Relaxed crystal structures

TiTaSb (I4/mmm), relaxed in r2SCAN:
{"group": "I4/mmm", "cell": {"a": 4.102, "c": 13.803}, "sites": [["Ta", "4e", 0, 0, 0.151], ["Ti", "4c", 0, 0.5, 0], ["Sb", "4e", 0, 0, 0.3564]]}
